Relaxed structures: Ia-3 Dy2O3(110) on P3121 Te(10-10)

2 cells of Dy2O3(110) on 6 of Te(10-10), with [001] along [2-42-3]; the film is strained by +3.5% and −2.5% in the plane and −0.3% along its normal. The learned potential PET-MAD placed the film on the substrate, for up to three pairs of terminations. DFT then relaxed up to 6 Å on each side of the interface, with the rest of the substrate held and the rest of the film rigid, and the same atoms of each slab alone.

The strained slab of Ia-3 Dy2O3(110) alone (80 Dy and 120 O atoms), relaxed in r2SCAN+rVV10:
200
Lattice="8.9331 5.9503 0 -8.9331 11.9007 0 0 0 30.24" pbc="T T F"
O 2.246 3.709 6.621
O 0.037 6.442 6.558
O 2.246 12.635 6.621
O 0.037 15.368 6.558
Dy 2.018 1.547 6.738
Dy 2.018 10.472 6.738
O 6.28 6.075 6.798
O 2.551 8.336 6.785
O -2.652 9.05 6.798
O -6.382 11.311 6.786
Dy 0.039 4.311 6.949
Dy 0.039 13.237 6.949
Dy 4.473 7.235 6.969
Dy -4.46 10.21 6.969
Dy -1.976 7.007 7.14
Dy -1.976 15.932 7.14
O 0.024 1.999 7.208
O -2.137 4.746 7.213
O 0.024 10.924 7.208
O -2.137 13.672 7.213
Dy 1.273 7.147 8.258
Dy 1.273 16.073 8.258
O 5.515 8.24 8.498
O 3.142 10.718 8.535
O -3.418 11.215 8.498
O -5.791 13.694 8.535
O 3.458 6.275 8.552
Dy 7.478 7.071 8.575
O -5.475 9.25 8.552
Dy -1.455 10.046 8.575
Dy 3.067 4.087 8.651
Dy 3.067 13.012 8.651
O 5.323 3.775 8.791
O 0.882 4.969 8.83
O -3.61 6.751 8.791
O -0.847 7.892 8.821
O 0.882 13.895 8.83
O -0.847 16.817 8.821
Dy 5.435 10.443 8.91
Dy -3.498 13.418 8.91
O -0.001 1.919 10.204
O -0.001 10.845 10.204
Dy 4.286 7.425 10.332
O 1.981 7.993 10.29
Dy -4.647 10.401 10.332
O -6.952 10.968 10.29
O -1.916 5.005 10.436
O -1.916 13.931 10.436
Dy -2.249 7.255 10.544
Dy -2.249 16.18 10.544
O 6.356 6.519 10.631
O -2.578 9.494 10.631
Dy 2.197 10.212 10.552
Dy -6.736 13.187 10.552
O 2.439 3.511 10.749
O 2.439 12.437 10.749
Dy 0.135 4.096 10.764
Dy 0.135 13.021 10.764
O 4.416 9.569 10.858
O -4.517 12.544 10.858
O 5.276 3.613 12.204
O -3.657 6.588 12.204
O 3.591 6.582 12.245
Dy 7.97 7.042 12.152
O -5.342 9.557 12.245
Dy -0.963 10.018 12.152
O -0.892 7.716 12.321
O -0.892 16.641 12.321
Dy -3.061 4.42 12.378
Dy 1.389 7.427 12.407
Dy -7.544 10.402 12.407
Dy -3.061 13.345 12.378
O -1.11 3.256 12.546
O 0.975 5.265 12.475
O -1.11 12.181 12.546
O 0.975 14.19 12.475
Dy 3.19 4.421 12.635
O 1.278 9.715 12.566
O -7.655 12.69 12.566
Dy 3.19 13.347 12.635
O 4.524 9.475 13.929
O -4.41 12.45 13.929
Dy 6.516 4.459 13.999
O 6.686 6.753 13.996
Dy -2.417 7.434 13.999
O -2.247 9.728 13.996
O 2.059 3.268 14.195
O 2.059 12.193 14.195
Dy -0.024 4.268 14.253
O -2.104 5.267 14.313
Dy 4.445 7.242 14.252
Dy -4.488 10.218 14.252
Dy -0.024 13.194 14.253
O -2.104 14.193 14.313
O 2.204 7.731 14.509
Dy 2.376 10.026 14.507
O -6.73 10.706 14.509
Dy -6.557 13.001 14.507
O 4.367 5.012 14.576
O -4.566 7.987 14.576
O -1.321 7.745 15.942
Dy 5.696 10.063 15.872
Dy -3.237 13.038 15.872
O -1.321 16.671 15.942
O -1.017 3.269 16.031
O 1.068 5.279 15.96
O -1.017 12.194 16.031
O 1.068 14.205 15.96
Dy 3.018 4.118 16.129
Dy 7.499 7.059 16.1
Dy -1.434 10.034 16.1
Dy 3.018 13.044 16.129
O 0.849 0.819 16.187
O 0.849 9.744 16.187
O 5.298 7.903 16.261
O -3.635 10.878 16.261
O 3.613 10.873 16.303
O -5.321 13.848 16.303
Dy 0.921 7.445 16.354
Dy 0.921 16.37 16.354
Dy -0.171 4.434 17.745
O 4.481 4.902 17.658
O -4.452 7.877 17.658
Dy -0.171 13.359 17.745
O -2.485 5.022 17.762
O -2.486 13.948 17.762
O 2.536 7.976 17.859
O -6.397 10.951 17.859
Dy -2.254 7.242 17.978
Dy 2.211 10.22 17.978
Dy -6.722 13.195 17.978
Dy -2.254 16.167 17.978
O 1.886 3.538 18.098
O 1.886 12.463 18.098
O 6.909 6.487 18.193
Dy 4.594 7.076 18.21
O -2.025 9.462 18.193
Dy -4.339 10.051 18.21
O -0.057 6.608 18.298
O -0.057 15.534 18.298
O 0.791 0.631 19.638
Dy 3.528 4.073 19.603
O 0.791 9.556 19.638
Dy 3.528 12.999 19.603
O -0.883 3.582 19.69
O -0.883 12.507 19.69
Dy -3.077 4.449 19.842
Dy 1.417 7.374 19.822
Dy -7.516 10.349 19.822
O 3.586 10.684 19.754
Dy -3.077 13.375 19.842
O -5.348 13.659 19.754
O 5.444 8.237 19.94
O -3.489 11.213 19.94
O 3.373 6.239 20.005
O -3.155 6.754 20.038
O -5.56 9.214 20.005
O -3.155 15.679 20.038
Dy 7.629 7.392 20.057
Dy -1.305 10.368 20.057
Dy 2.034 1.451 21.434
O 2.188 3.749 21.379
O 0.069 6.458 21.4
Dy 2.034 10.376 21.434
O 2.188 12.675 21.379
O 0.069 15.384 21.4
Dy -0.036 4.243 21.741
O 6.505 6.255 21.685
O 2.322 8.233 21.742
O -2.429 9.231 21.685
O -6.611 11.209 21.742
Dy -0.036 13.168 21.741
Dy 4.391 7.264 21.835
Dy -4.542 10.239 21.835
O -2.295 4.74 21.969
O -2.295 13.666 21.969
O -0.115 2.005 22.072
Dy -2.113 7.056 22.075
O -0.115 10.931 22.072
Dy -2.113 15.981 22.075
O 3.292 6.189 23.33
Dy 1.183 6.969 23.255
O -5.641 9.164 23.33
O 3.178 10.704 23.297
O -5.755 13.679 23.297
Dy 1.183 15.894 23.255
Dy 2.977 4.089 23.407
Dy 7.456 7.057 23.44
Dy -1.477 10.032 23.44
Dy 2.977 13.015 23.407
O 5.232 3.69 23.53
O -3.701 6.665 23.53
O 5.652 8.291 23.511
O -3.281 11.266 23.511
Dy 5.236 10.437 23.619
Dy -3.697 13.412 23.619
O 0.858 4.818 23.67
O -0.702 8.057 23.692
O 0.858 13.744 23.67
O -0.702 16.983 23.692
